Relaxed structures: Fm-3m Pt(100) on Pm-3m TiRe(100)

5 cells of Pt(100) on 4 of TiRe(100), with [031] along [010]; the film is strained by −0.5% and −0.5% in the plane and +0.9% along its normal. The learned potential PET-MAD placed the film on the substrate, for up to three pairs of terminations. DFT then relaxed up to 6 Å on each side of the interface, with the rest of the substrate held and the rest of the film rigid, and the same atoms of each slab alone.

The interface (Pt30Re16Ti16), relaxed in r2SCAN+rVV10:
62
Lattice="6.1938 0 0 0 6.1938 0 0 0 35.84" pbc="T T F"
Re 1.552 1.552 6.668
Re 4.649 1.552 6.668
Re 1.552 4.649 6.668
Re 4.649 4.649 6.668
Ti 0.001 0.002 8.039
Ti 3.098 0.002 8.039
Ti 0.001 3.099 8.039
Ti 3.098 3.099 8.039
Re 1.547 1.55 9.579
Re 4.644 1.55 9.579
Re 1.547 4.647 9.579
Re 4.644 4.647 9.579
Ti 3.095 0.002 11.133
Ti 6.192 0.002 11.133
Ti 3.095 3.099 11.133
Ti 6.192 3.099 11.133
Re 1.551 1.548 12.658
Re 4.642 1.547 12.658
Re 4.642 4.649 12.658
Re 1.55 4.65 12.658
Ti 0 0.002 14.23
Ti 3.097 0.002 14.246
Ti 0 3.099 14.191
Ti 3.097 3.099 14.23
Re 1.559 1.548 15.768
Re 4.644 1.541 15.768
Re 1.552 4.657 15.768
Re 4.637 4.65 15.768
Ti 0.002 3.099 17.127
Ti 0.002 0.002 17.343
Ti 3.099 0.002 17.335
Ti 3.099 3.099 17.344
Pt 1.359 1.654 18.795
Pt 4.751 1.743 18.795
Pt 1.448 4.456 18.795
Pt 4.839 4.545 18.795
Pt 3.1 0.003 19.838
Pt 0.003 3.1 20.891
Pt 1.137 0.684 21.37
Pt 3.781 1.966 21.369
Pt 2.419 4.233 21.369
Pt 5.063 5.516 21.369
Pt 3.1 0.003 23.309
Pt 5.592 1.261 23.298
Pt 1.843 2.494 23.298
Pt 4.358 3.705 23.297
Pt 0.609 4.939 23.297
Pt 1.242 0.622 25.274
Pt 3.72 1.861 25.274
Pt 0.004 3.099 25.274
Pt 2.481 4.338 25.274
Pt 4.959 5.577 25.274
Pt 3.1 0.002 27.249
Pt 5.578 1.24 27.249
Pt 1.862 2.479 27.249
Pt 4.339 3.718 27.249
Pt 0.623 4.957 27.249
Pt 1.241 0.622 29.175
Pt 3.718 1.861 29.175
Pt 0.002 3.099 29.175
Pt 2.479 4.338 29.175
Pt 4.957 5.577 29.175

The strained slab of Fm-3m Pt(100) alone (Pt30), relaxed in r2SCAN+rVV10:
30
Lattice="6.1938 0 0 0 6.1938 0 0 0 23.04" pbc="T T F"
Pt 3.101 0.004 6.653
Pt 5.578 1.242 6.653
Pt 1.862 2.481 6.653
Pt 4.339 3.72 6.653
Pt 0.623 4.959 6.653
Pt 1.243 0.623 8.573
Pt 3.72 1.861 8.573
Pt 0.004 3.1 8.572
Pt 2.481 4.339 8.572
Pt 4.959 5.578 8.573
Pt 3.101 0.003 10.534
Pt 5.579 1.241 10.534
Pt 1.863 2.48 10.534
Pt 4.34 3.719 10.534
Pt 0.624 4.958 10.534
Pt 1.244 0.622 12.504
Pt 3.721 1.861 12.504
Pt 0.005 3.099 12.504
Pt 2.483 4.338 12.504
Pt 4.96 5.577 12.504
Pt 3.102 0.001 14.48
Pt 5.58 1.24 14.48
Pt 1.863 2.479 14.48
Pt 4.341 3.718 14.48
Pt 0.624 4.956 14.48
Pt 1.242 0.622 16.406
Pt 3.72 1.861 16.406
Pt 0.003 3.099 16.406
Pt 2.481 4.338 16.406
Pt 4.958 5.577 16.406

The interface (Pt30Re16Ti16), relaxed in r2SCAN+rVV10:
62
Lattice="6.1938 0 0 0 6.1938 0 0 0 35.84" pbc="T T F"
Ti 0.002 0.001 6.574
Ti 3.099 0.001 6.574
Ti 0.002 3.098 6.574
Ti 3.099 3.098 6.574
Re 1.549 1.548 7.936
Re 4.646 1.548 7.936
Re 1.549 4.645 7.936
Re 4.646 4.645 7.936
Ti 0.002 0.004 9.578
Ti 3.099 0.004 9.578
Ti 0.002 3.101 9.578
Ti 3.099 3.101 9.578
Re 1.549 1.549 11.104
Re 4.646 1.549 11.104
Re 1.549 4.646 11.104
Re 4.646 4.646 11.104
Ti 3.095 0.003 12.616
Ti 6.192 6.185 12.637
Ti 0.002 3.095 12.663
Ti 3.097 3.095 12.662
Re 1.513 1.573 14.218
Re 4.662 1.586 14.214
Re 1.554 4.597 14.224
Re 4.654 4.616 14.219
Ti 3.079 0.052 15.522
Ti 0.001 6.148 15.644
Ti 3.113 3.06 15.816
Ti 0.016 3.099 15.871
Re 4.619 1.286 17.297
Re 1.865 4.859 17.297
Re 4.425 4.993 17.297
Re 1.455 1.186 17.405
Pt 2.079 2.934 19.247
Pt 3.207 0.332 19.326
Pt 5.868 1.622 19.45
Pt 4.537 3.954 19.532
Pt 0.694 5.302 19.481
Pt 1.441 0.948 21.447
Pt 3.877 2.148 21.431
Pt 2.654 4.664 21.434
Pt 0.211 3.413 21.455
Pt 5.108 5.915 21.46
Pt 3.273 0.316 23.432
Pt 5.753 1.55 23.416
Pt 2.039 2.789 23.421
Pt 4.512 4.027 23.409
Pt 0.804 5.265 23.421
Pt 1.416 0.93 25.38
Pt 3.893 2.169 25.38
Pt 0.177 3.407 25.38
Pt 2.655 4.646 25.38
Pt 5.132 5.885 25.38
Pt 3.274 0.309 27.355
Pt 5.752 1.548 27.355
Pt 2.035 2.787 27.355
Pt 4.513 4.026 27.355
Pt 0.797 5.264 27.355
Pt 1.414 0.93 29.282
Pt 3.892 2.169 29.282
Pt 0.176 3.407 29.282
Pt 2.653 4.646 29.282
Pt 5.131 5.885 29.282
